Relaxed structures from a DFT study of C at the coincidence interface of Ru(0001) with N-terminated WC-type TaN(0001)

They can include metastable forms and reference structures, such as a clean host or a free molecule. Learned potentials proposed many of the starting structures, and made any amorphous part.

A slab (CN52Ru96Ta39), relaxed in r2SCAN with the first 42 atoms held:
188
Lattice="10.8172 0 0 -5.4086 9.368 0 0 0 33.39" pbc="T T F"
Ta 4.583 0.255 13.347
Ta -0.413 1.661 13.347
Ta 8.302 3.828 13.335
Ta 3.303 5.285 13.347
Ta 6.23 6.021 13.335
Ta -1.652 6.719 13.335
Ta 7.492 0.954 13.354
Ta 2.491 2.4 13.387
Ta 5.381 3.136 13.359
Ta 0.409 4.535 13.359
Ta 1.243 7.454 13.354
Ta 4.147 8.16 13.354
Ta -3.725 8.898 13.359
N -2.918 5.523 14.436
N 7.064 2.662 14.49
N -0.89 3.343 14.483
N 4.998 4.857 14.483
N -0.022 6.229 14.49
N 5.84 7.677 14.49
N -2.044 8.369 14.483
N 9.161 0.468 14.593
N 1.214 1.15 14.598
N 4.213 1.919 14.598
N 2.047 4.132 14.598
N 2.891 6.958 14.593
N 0.83 9.143 14.593
Ru 2.39 0.808 16.337
Ru 5.179 0.779 16.27
Ru 7.926 0.835 16.33
Ru -0.256 0.883 16.27
Ru 3.921 3.108 16.337
Ru 1.163 3.284 16.337
Ru 2.551 5.538 16.27
Ru 3.827 7.844 16.33
Ru 1.129 7.889 16.33
Ru 6.608 3.131 16.376
Ru -1.511 3.24 16.385
Ru 5.219 5.446 16.385
Ru -2.918 5.523 16.42
Ru -0.2 5.601 16.376
Ru -4.344 7.837 16.376
Ru -1.644 7.882 16.385
C 7.174 2.359 5.017
N 7.044 2.669 6.174
N 9.165 0.514 6.496
N 1.273 1.193 6.504
N 4.178 1.889 6.507
N -0.845 3.343 6.5
N 2.055 4.088 6.537
N 5.012 4.801 6.498
N -2.96 5.508 6.486
N 0.009 6.263 6.528
N 2.92 6.939 6.529
N 5.812 7.712 6.492
N -2.11 8.38 6.492
N 0.807 9.135 6.498
Ta 6.227 6.014 7.441
Ta 4.562 0.217 7.452
Ta -0.407 1.682 7.46
Ta 2.52 2.427 7.533
Ta 0.371 4.566 7.528
Ta 3.34 5.237 7.533
Ta -1.66 6.673 7.512
Ta 1.277 7.472 7.525
Ta 4.117 8.181 7.516
Ta -3.75 8.884 7.49
Ta 7.5 0.894 7.567
Ta 5.334 3.13 7.58
Ta 8.364 3.885 7.569
N 7.064 2.641 8.998
N 9.128 0.449 9.1
N 1.243 1.202 9.09
N 4.136 1.956 9.111
N -0.837 3.393 9.1
N 2.078 4.073 9.118
N 4.952 4.78 9.102
N -2.879 5.519 9.091
N -0.005 6.238 9.106
N 2.905 6.968 9.109
N 5.82 7.687 9.078
N -2.078 8.412 9.077
N 0.864 9.112 9.1
Ta 6.236 6 10.443
Ta 4.576 0.246 10.456
Ta 7.485 0.959 10.465
Ta -0.424 1.677 10.458
Ta 2.485 2.399 10.491
Ta 5.4 3.122 10.47
Ta 8.315 3.839 10.456
Ta 0.413 4.559 10.478
Ta 3.316 5.283 10.478
Ta -1.664 6.73 10.46
Ta 1.243 7.442 10.475
Ta 4.158 8.16 10.471
Ta -3.746 8.887 10.461
N -2.92 5.523 11.845
N 9.152 0.471 11.889
N 1.248 1.193 11.893
N 4.153 1.928 11.895
N 7.067 2.637 11.872
N -0.838 3.341 11.866
N 2.069 4.071 11.902
N 4.976 4.809 11.866
N -0.005 6.245 11.875
N 2.899 6.967 11.896
N 5.823 7.683 11.866
N -2.071 8.422 11.863
N 0.831 9.137 11.889
Ru 1.137 1.634 18.403
Ru 3.831 1.611 18.403
Ru 6.527 1.604 18.411
Ru 9.248 1.621 18.406
Ru -0.201 3.958 18.439
Ru 2.504 3.955 18.403
Ru 5.185 3.953 18.439
Ru 1.162 6.295 18.411
Ru 3.846 6.306 18.406
Ru -0.213 8.642 18.406
Ru 2.49 8.645 18.39
Ru -2.921 8.659 18.439
Ru 5.191 8.67 18.411
Ru 7.893 3.96 18.452
Ru -1.561 6.298 18.452
Ru 6.549 6.31 18.452
Ru -0.215 0.848 20.541
Ru 5.187 0.831 20.542
Ru 7.897 0.84 20.529
Ru 2.5 5.518 20.542
Ru 1.138 7.861 20.53
Ru 3.846 7.865 20.53
Ru 2.482 0.841 20.565
Ru -1.566 3.186 20.558
Ru 1.146 3.185 20.566
Ru 3.844 3.171 20.565
Ru 6.55 3.174 20.559
Ru -2.918 5.522 20.572
Ru -0.211 5.527 20.559
Ru 5.2 5.519 20.559
Ru -4.276 7.864 20.559
Ru -1.57 7.86 20.558
Ru 1.136 1.619 22.712
Ru 3.843 1.619 22.712
Ru 6.547 1.616 22.706
Ru 9.249 1.615 22.702
Ru -0.214 3.961 22.706
Ru 2.49 3.963 22.712
Ru 5.193 3.961 22.706
Ru 7.898 3.959 22.71
Ru -1.564 6.304 22.711
Ru 1.14 6.306 22.706
Ru 3.839 6.306 22.702
Ru 6.544 6.306 22.71
Ru -2.919 8.647 22.706
Ru -0.211 8.647 22.703
Ru 2.49 8.645 22.693
Ru 5.191 8.646 22.706
Ru -0.217 0.838 24.835
Ru 2.488 0.839 24.841
Ru 5.193 0.838 24.835
Ru 7.897 0.837 24.835
Ru -1.567 3.179 24.837
Ru 1.136 3.18 24.84
Ru 3.84 3.18 24.84
Ru 6.544 3.179 24.839
Ru -2.921 5.523 24.841
Ru -0.214 5.522 24.839
Ru 2.488 5.523 24.835
Ru 5.191 5.521 24.838
Ru -4.274 7.866 24.839
Ru -1.568 7.866 24.838
Ru 1.137 7.866 24.835
Ru 3.839 7.864 24.835
Ru 1.138 1.62 26.887
Ru 3.84 1.62 26.887
Ru 6.548 1.617 26.884
Ru 9.25 1.618 26.884
Ru -0.214 3.962 26.883
Ru 2.489 3.96 26.887
Ru 5.193 3.959 26.883
Ru 7.898 3.959 26.881
Ru -1.566 6.305 26.881
Ru 1.138 6.306 26.884
Ru 3.841 6.304 26.884
Ru 6.544 6.303 26.881
Ru -2.921 8.647 26.884
Ru -0.214 8.646 26.884
Ru 2.489 8.645 26.881
Ru 5.191 8.645 26.884

A slab (CN52Ru96Ta39), relaxed in r2SCAN with the first 42 atoms held:
188
Lattice="10.8172 0 0 -5.4086 9.368 0 0 0 33.39" pbc="T T F"
Ta 4.583 0.255 13.347
Ta -0.413 1.661 13.347
Ta 8.302 3.828 13.335
Ta 3.303 5.285 13.347
Ta 6.23 6.021 13.335
Ta -1.652 6.719 13.335
Ta 7.492 0.954 13.354
Ta 2.491 2.4 13.387
Ta 5.381 3.136 13.359
Ta 0.409 4.535 13.359
Ta 1.243 7.454 13.354
Ta 4.147 8.16 13.354
Ta -3.725 8.898 13.359
N -2.918 5.523 14.436
N 7.064 2.662 14.49
N -0.89 3.343 14.483
N 4.998 4.857 14.483
N -0.022 6.229 14.49
N 5.84 7.677 14.49
N -2.044 8.369 14.483
N 9.161 0.468 14.593
N 1.214 1.15 14.598
N 4.213 1.919 14.598
N 2.047 4.132 14.598
N 2.891 6.958 14.593
N 0.83 9.143 14.593
Ru 2.39 0.808 16.337
Ru 5.179 0.779 16.27
Ru 7.926 0.835 16.33
Ru -0.256 0.883 16.27
Ru 3.921 3.108 16.337
Ru 1.163 3.284 16.337
Ru 2.551 5.538 16.27
Ru 3.827 7.844 16.33
Ru 1.129 7.889 16.33
Ru 6.608 3.131 16.376
Ru -1.511 3.24 16.385
Ru 5.219 5.446 16.385
Ru -2.918 5.523 16.42
Ru -0.2 5.601 16.376
Ru -4.344 7.837 16.376
Ru -1.644 7.882 16.385
N 9.145 0.488 6.51
N 1.241 1.208 6.515
N 4.154 1.928 6.515
N 7.065 2.649 6.506
N -0.841 3.37 6.506
N 2.074 4.09 6.515
N 4.987 4.812 6.507
N -2.919 5.531 6.499
N -0.006 6.25 6.506
N 2.907 6.973 6.51
N 5.818 7.695 6.506
N -2.087 8.412 6.507
N 0.825 9.133 6.51
Ta 4.567 0.24 7.512
Ta 7.479 0.962 7.509
Ta -0.422 1.685 7.511
Ta 2.49 2.402 7.522
Ta 5.399 3.123 7.512
Ta 8.312 3.844 7.501
Ta 0.411 4.561 7.511
Ta 3.324 5.283 7.512
Ta 6.235 6.008 7.501
Ta -1.67 6.725 7.501
Ta 1.243 7.444 7.509
Ta 4.155 8.17 7.509
Ta -3.749 8.891 7.511
N 9.148 0.476 9.092
N 1.248 1.2 9.099
N 4.152 1.922 9.1
N 7.063 2.636 9.089
N -0.834 3.356 9.09
N 2.074 4.076 9.099
N 4.981 4.8 9.09
N -2.918 5.522 9.081
N 0 6.241 9.089
N 2.905 6.964 9.092
N 5.819 7.689 9.089
N -2.083 8.41 9.09
N 0.828 9.126 9.092
Ta 4.573 0.242 10.469
Ta 7.484 0.958 10.468
Ta -0.419 1.676 10.469
Ta 2.491 2.4 10.485
Ta 5.4 3.123 10.469
Ta 8.315 3.838 10.456
Ta 0.411 4.558 10.469
Ta 3.319 5.282 10.469
Ta 6.233 6.005 10.456
Ta -1.667 6.724 10.456
Ta 1.242 7.445 10.468
Ta 4.155 8.164 10.467
Ta -3.746 8.887 10.469
N -2.918 5.523 11.846
N 9.152 0.469 11.89
N 1.253 1.196 11.895
N 4.152 1.93 11.896
N 7.067 2.638 11.869
N -0.836 3.344 11.866
N 2.067 4.074 11.896
N 4.972 4.809 11.866
N -0.003 6.244 11.869
N 2.897 6.965 11.89
N 5.817 7.686 11.869
N -2.072 8.415 11.866
N 0.832 9.134 11.89
Ru 1.138 1.635 18.408
Ru 3.831 1.611 18.408
Ru 6.528 1.603 18.41
Ru 9.249 1.621 18.406
Ru -0.199 3.957 18.44
Ru 2.504 3.955 18.408
Ru 5.184 3.952 18.44
Ru 1.163 6.295 18.411
Ru 3.846 6.306 18.406
Ru -0.213 8.643 18.406
Ru 2.491 8.645 18.39
Ru -2.921 8.661 18.44
Ru 5.19 8.671 18.41
Ru 7.893 3.961 18.454
Ru -1.562 6.298 18.454
Ru 6.55 6.309 18.454
Ru -0.214 0.848 20.542
Ru 5.188 0.831 20.543
Ru 7.898 0.843 20.531
Ru 2.501 5.518 20.543
Ru 1.136 7.86 20.532
Ru 3.849 7.864 20.532
Ru 2.483 0.841 20.571
Ru -1.567 3.187 20.562
Ru 1.146 3.186 20.572
Ru 3.845 3.171 20.571
Ru 6.552 3.175 20.563
Ru -2.917 5.522 20.576
Ru -0.212 5.528 20.563
Ru 5.202 5.519 20.564
Ru -4.276 7.863 20.564
Ru -1.571 7.859 20.563
Ru 1.132 1.615 22.713
Ru 3.85 1.616 22.712
Ru 6.55 1.614 22.701
Ru 9.249 1.615 22.697
Ru -0.215 3.963 22.692
Ru 2.49 3.969 22.712
Ru 5.197 3.962 22.692
Ru 7.899 3.958 22.718
Ru -1.562 6.305 22.719
Ru 1.141 6.308 22.701
Ru 3.839 6.308 22.697
Ru 6.544 6.306 22.718
Ru -2.918 8.643 22.692
Ru -0.208 8.647 22.697
Ru 2.491 8.645 22.682
Ru 5.189 8.646 22.7
Ru -0.225 0.833 24.839
Ru 2.49 0.795 24.823
Ru 5.204 0.832 24.84
Ru 7.899 0.831 24.824
Ru -1.549 3.186 24.847
Ru 1.1 3.203 24.824
Ru 3.879 3.201 24.823
Ru 6.529 3.185 24.847
Ru -2.919 5.522 24.843
Ru -0.21 5.505 24.848
Ru 2.49 5.534 24.838
Ru 5.19 5.504 24.846
Ru -4.259 7.877 24.847
Ru -1.58 7.877 24.848
Ru 1.143 7.869 24.823
Ru 3.835 7.867 24.824
C 2.489 2.401 26.208
Ru 6.556 1.618 26.88
Ru 9.244 1.618 26.883
Ru -0.264 3.991 26.937
Ru 5.244 3.989 26.936
Ru 7.898 3.963 26.884
Ru -1.57 6.301 26.884
Ru 1.136 6.313 26.881
Ru 3.845 6.31 26.881
Ru 6.548 6.303 26.884
Ru -2.92 8.588 26.937
Ru -0.21 8.639 26.882
Ru 2.491 8.644 26.879
Ru 5.189 8.638 26.881
Ru 0.967 1.519 27.056
Ru 4.014 1.52 27.055
Ru 2.488 4.16 27.056

A slab (CN52Ru96Ta39), relaxed in r2SCAN with the first 42 atoms held:
188
Lattice="10.8172 0 0 -5.4086 9.368 0 0 0 33.39" pbc="T T F"
Ta 4.583 0.255 13.347
Ta -0.413 1.661 13.347
Ta 8.302 3.828 13.335
Ta 3.303 5.285 13.347
Ta 6.23 6.021 13.335
Ta -1.652 6.719 13.335
Ta 7.492 0.954 13.354
Ta 2.491 2.4 13.387
Ta 5.381 3.136 13.359
Ta 0.409 4.535 13.359
Ta 1.243 7.454 13.354
Ta 4.147 8.16 13.354
Ta -3.725 8.898 13.359
N -2.918 5.523 14.436
N 7.064 2.662 14.49
N -0.89 3.343 14.483
N 4.998 4.857 14.483
N -0.022 6.229 14.49
N 5.84 7.677 14.49
N -2.044 8.369 14.483
N 9.161 0.468 14.593
N 1.214 1.15 14.598
N 4.213 1.919 14.598
N 2.047 4.132 14.598
N 2.891 6.958 14.593
N 0.83 9.143 14.593
Ru 2.39 0.808 16.337
Ru 5.179 0.779 16.27
Ru 7.926 0.835 16.33
Ru -0.256 0.883 16.27
Ru 3.921 3.108 16.337
Ru 1.163 3.284 16.337
Ru 2.551 5.538 16.27
Ru 3.827 7.844 16.33
Ru 1.129 7.889 16.33
Ru 6.608 3.131 16.376
Ru -1.511 3.24 16.385
Ru 5.219 5.446 16.385
Ru -2.918 5.523 16.42
Ru -0.2 5.601 16.376
Ru -4.344 7.837 16.376
Ru -1.644 7.882 16.385
C 0.12 6.003 5.009
N -0.025 6.268 6.175
N 9.161 0.5 6.531
N 1.252 1.175 6.535
N 4.146 1.946 6.501
N 7.047 2.616 6.491
N -0.852 3.37 6.496
N 2.096 4.113 6.503
N 5.019 4.793 6.495
N -2.891 5.493 6.489
N 2.903 6.945 6.502
N 5.797 7.69 6.529
N -2.059 8.403 6.498
N 0.785 9.111 6.496
Ta 8.309 3.825 7.44
Ta 4.562 0.248 7.456
Ta 7.489 0.911 7.517
Ta -0.389 1.711 7.53
Ta 2.453 2.411 7.529
Ta 5.403 3.117 7.489
Ta 3.343 5.283 7.457
Ta 6.269 6.032 7.514
Ta 4.116 8.176 7.527
Ta -3.731 8.843 7.528
Ta 0.432 4.496 7.57
Ta -1.734 6.733 7.572
Ta 1.295 7.488 7.575
N -0.003 6.244 8.997
N 9.145 0.474 9.11
N 1.247 1.206 9.117
N 4.153 1.919 9.089
N 7.067 2.64 9.077
N -0.799 3.343 9.099
N 2.053 4.05 9.108
N 4.977 4.804 9.079
N -2.935 5.557 9.093
N 2.903 7.002 9.104
N 5.823 7.687 9.107
N -2.114 8.388 9.1
N 0.864 9.123 9.102
Ta 8.318 3.844 10.443
Ta 4.575 0.237 10.457
Ta 7.487 0.965 10.472
Ta -0.418 1.674 10.477
Ta 2.494 2.396 10.489
Ta 5.399 3.123 10.461
Ta 0.411 4.559 10.467
Ta 3.313 5.283 10.457
Ta 6.227 6.004 10.462
Ta -1.667 6.724 10.457
Ta 1.242 7.446 10.467
Ta 4.158 8.167 10.477
Ta -3.749 8.889 10.478
N -2.917 5.52 11.845
N 9.149 0.47 11.896
N 1.255 1.2 11.901
N 4.157 1.928 11.892
N 7.067 2.644 11.866
N -0.837 3.348 11.865
N 2.068 4.076 11.894
N 4.966 4.806 11.863
N -0.002 6.244 11.872
N 2.896 6.962 11.89
N 5.818 7.684 11.875
N -2.068 8.415 11.866
N 0.831 9.134 11.889
Ru 1.137 1.635 18.403
Ru 3.831 1.611 18.403
Ru 6.527 1.604 18.411
Ru 9.247 1.621 18.406
Ru -0.201 3.958 18.439
Ru 2.504 3.956 18.403
Ru 5.185 3.953 18.439
Ru 1.161 6.295 18.411
Ru 3.846 6.307 18.406
Ru -0.213 8.642 18.406
Ru 2.49 8.646 18.39
Ru -2.921 8.659 18.439
Ru 5.191 8.671 18.411
Ru 7.893 3.961 18.452
Ru -1.561 6.298 18.452
Ru 6.549 6.31 18.452
Ru -0.215 0.849 20.541
Ru 5.187 0.832 20.542
Ru 7.897 0.84 20.529
Ru 2.5 5.519 20.542
Ru 1.138 7.861 20.529
Ru 3.846 7.866 20.53
Ru 2.482 0.842 20.565
Ru -1.566 3.186 20.558
Ru 1.146 3.186 20.565
Ru 3.844 3.171 20.565
Ru 6.55 3.175 20.559
Ru -2.918 5.523 20.572
Ru -0.21 5.528 20.559
Ru 5.2 5.52 20.559
Ru -4.276 7.865 20.559
Ru -1.57 7.861 20.558
Ru 1.136 1.619 22.712
Ru 3.843 1.62 22.712
Ru 6.547 1.617 22.706
Ru 9.249 1.616 22.702
Ru -0.214 3.962 22.706
Ru 2.489 3.964 22.712
Ru 5.193 3.962 22.706
Ru 7.898 3.96 22.71
Ru -1.564 6.305 22.711
Ru 1.14 6.307 22.706
Ru 3.839 6.307 22.702
Ru 6.544 6.306 22.71
Ru -2.919 8.648 22.706
Ru -0.211 8.648 22.703
Ru 2.49 8.646 22.692
Ru 5.191 8.647 22.706
Ru -0.217 0.839 24.835
Ru 2.488 0.84 24.841
Ru 5.193 0.839 24.835
Ru 7.898 0.838 24.835
Ru -1.567 3.18 24.837
Ru 1.137 3.181 24.84
Ru 3.84 3.181 24.84
Ru 6.544 3.18 24.839
Ru -2.921 5.524 24.841
Ru -0.214 5.523 24.839
Ru 2.488 5.524 24.835
Ru 5.191 5.522 24.837
Ru -4.274 7.867 24.839
Ru -1.568 7.867 24.838
Ru 1.137 7.867 24.835
Ru 3.839 7.866 24.835
Ru 1.138 1.621 26.887
Ru 3.84 1.622 26.887
Ru 6.548 1.618 26.884
Ru 9.25 1.619 26.884
Ru -0.213 3.963 26.883
Ru 2.489 3.962 26.887
Ru 5.193 3.96 26.883
Ru 7.899 3.96 26.881
Ru -1.565 6.306 26.881
Ru 1.138 6.308 26.884
Ru 3.841 6.305 26.884
Ru 6.544 6.305 26.881
Ru -2.921 8.648 26.884
Ru -0.214 8.647 26.884
Ru 2.489 8.646 26.881
Ru 5.191 8.646 26.884

A slab (CN52Ru96Ta39), relaxed in r2SCAN with the first 42 atoms held:
188
Lattice="10.8172 0 0 -5.4086 9.368 0 0 0 33.39" pbc="T T F"
Ta 4.583 0.255 13.347
Ta -0.413 1.661 13.347
Ta 8.302 3.828 13.335
Ta 3.303 5.285 13.347
Ta 6.23 6.021 13.335
Ta -1.652 6.719 13.335
Ta 7.492 0.954 13.354
Ta 2.491 2.4 13.387
Ta 5.381 3.136 13.359
Ta 0.409 4.535 13.359
Ta 1.243 7.454 13.354
Ta 4.147 8.16 13.354
Ta -3.725 8.898 13.359
N -2.918 5.523 14.436
N 7.064 2.662 14.49
N -0.89 3.343 14.483
N 4.998 4.857 14.483
N -0.022 6.229 14.49
N 5.84 7.677 14.49
N -2.044 8.369 14.483
N 9.161 0.468 14.593
N 1.214 1.15 14.598
N 4.213 1.919 14.598
N 2.047 4.132 14.598
N 2.891 6.958 14.593
N 0.83 9.143 14.593
Ru 2.39 0.808 16.337
Ru 5.179 0.779 16.27
Ru 7.926 0.835 16.33
Ru -0.256 0.883 16.27
Ru 3.921 3.108 16.337
Ru 1.163 3.284 16.337
Ru 2.551 5.538 16.27
Ru 3.827 7.844 16.33
Ru 1.129 7.889 16.33
Ru 6.608 3.131 16.376
Ru -1.511 3.24 16.385
Ru 5.219 5.446 16.385
Ru -2.918 5.523 16.42
Ru -0.2 5.601 16.376
Ru -4.344 7.837 16.376
Ru -1.644 7.882 16.385
C 5.402 9.365 6.075
N 9.494 0.369 6.3
N 0.975 0.952 6.305
N 5.739 8.037 6.301
N 4.113 1.891 6.505
N 7.107 2.622 6.494
N -0.864 3.374 6.517
N 2.018 4.033 6.485
N 4.98 4.848 6.498
N -2.936 5.594 6.467
N -0.009 6.24 6.481
N 2.901 6.935 6.519
N -2.062 8.418 6.516
N 0.894 9.101 6.479
Ta 4.637 0.276 7.493
Ta 7.487 0.969 7.547
Ta 5.4 3.118 7.507
Ta 8.245 3.883 7.475
Ta 0.416 4.561 7.487
Ta 3.325 5.203 7.495
Ta 6.219 6.011 7.539
Ta -1.672 6.718 7.476
Ta 1.236 7.444 7.481
Ta -0.465 1.81 7.596
Ta 2.493 2.388 7.557
Ta 4.06 8.062 7.594
Ta -3.615 8.858 7.597
N 9.13 0.486 9.056
N 1.26 1.209 9.064
N 4.152 1.938 9.102
N 7.048 2.629 9.091
N -0.825 3.363 9.116
N 2.104 4.063 9.092
N 4.996 4.795 9.091
N -2.946 5.504 9.072
N 0 6.242 9.079
N 2.899 6.967 9.117
N 5.82 7.67 9.054
N -2.081 8.402 9.114
N 0.824 9.161 9.086
Ta 4.571 0.244 10.468
Ta 7.483 0.963 10.466
Ta -0.417 1.675 10.472
Ta 2.494 2.398 10.483
Ta 5.4 3.123 10.47
Ta 8.314 3.837 10.453
Ta 0.414 4.559 10.466
Ta 3.321 5.282 10.468
Ta 6.231 6.002 10.454
Ta -1.668 6.721 10.452
Ta 1.241 7.447 10.464
Ta 4.154 8.167 10.47
Ta -3.748 8.886 10.472
N -2.919 5.523 11.843
N 9.153 0.47 11.891
N 1.252 1.195 11.896
N 4.15 1.928 11.897
N 7.07 2.637 11.87
N -0.834 3.345 11.866
N 2.068 4.072 11.894
N 4.971 4.813 11.868
N -0.003 6.245 11.864
N 2.894 6.966 11.89
N 5.816 7.688 11.87
N -2.072 8.412 11.866
N 0.833 9.135 11.888
Ru 1.137 1.635 18.403
Ru 3.831 1.611 18.403
Ru 6.527 1.604 18.411
Ru 9.248 1.621 18.406
Ru -0.201 3.958 18.439
Ru 2.504 3.956 18.403
Ru 5.185 3.953 18.439
Ru 1.162 6.295 18.411
Ru 3.846 6.306 18.406
Ru -0.213 8.642 18.406
Ru 2.49 8.646 18.39
Ru -2.921 8.659 18.439
Ru 5.191 8.67 18.411
Ru 7.893 3.961 18.452
Ru -1.561 6.298 18.452
Ru 6.549 6.31 18.452
Ru -0.215 0.848 20.541
Ru 5.187 0.832 20.542
Ru 7.897 0.84 20.529
Ru 2.5 5.519 20.542
Ru 1.139 7.861 20.53
Ru 3.846 7.866 20.53
Ru 2.482 0.842 20.565
Ru -1.566 3.186 20.558
Ru 1.146 3.185 20.566
Ru 3.844 3.171 20.566
Ru 6.551 3.175 20.559
Ru -2.918 5.522 20.572
Ru -0.21 5.528 20.559
Ru 5.2 5.52 20.559
Ru -4.276 7.865 20.559
Ru -1.57 7.861 20.558
Ru 1.136 1.619 22.712
Ru 3.843 1.619 22.712
Ru 6.547 1.616 22.706
Ru 9.249 1.616 22.702
Ru -0.213 3.961 22.706
Ru 2.49 3.963 22.712
Ru 5.193 3.961 22.706
Ru 7.898 3.96 22.71
Ru -1.564 6.305 22.711
Ru 1.14 6.307 22.706
Ru 3.839 6.307 22.702
Ru 6.545 6.306 22.71
Ru -2.919 8.647 22.706
Ru -0.211 8.647 22.703
Ru 2.49 8.646 22.693
Ru 5.191 8.647 22.706
Ru -0.217 0.838 24.835
Ru 2.488 0.839 24.841
Ru 5.194 0.838 24.835
Ru 7.898 0.837 24.835
Ru -1.566 3.18 24.837
Ru 1.137 3.181 24.84
Ru 3.84 3.18 24.84
Ru 6.544 3.179 24.839
Ru -2.92 5.523 24.841
Ru -0.214 5.523 24.839
Ru 2.489 5.524 24.835
Ru 5.191 5.522 24.837
Ru -4.273 7.866 24.839
Ru -1.567 7.867 24.838
Ru 1.138 7.866 24.835
Ru 3.839 7.865 24.835
Ru 1.139 1.621 26.887
Ru 3.84 1.621 26.887
Ru 6.548 1.618 26.884
Ru 9.25 1.618 26.884
Ru -0.213 3.963 26.883
Ru 2.489 3.961 26.887
Ru 5.193 3.96 26.883
Ru 7.899 3.96 26.881
Ru -1.565 6.305 26.881
Ru 1.138 6.307 26.884
Ru 3.841 6.304 26.884
Ru 6.544 6.304 26.881
Ru -2.921 8.648 26.884
Ru -0.214 8.646 26.884
Ru 2.489 8.646 26.881
Ru 5.191 8.645 26.884
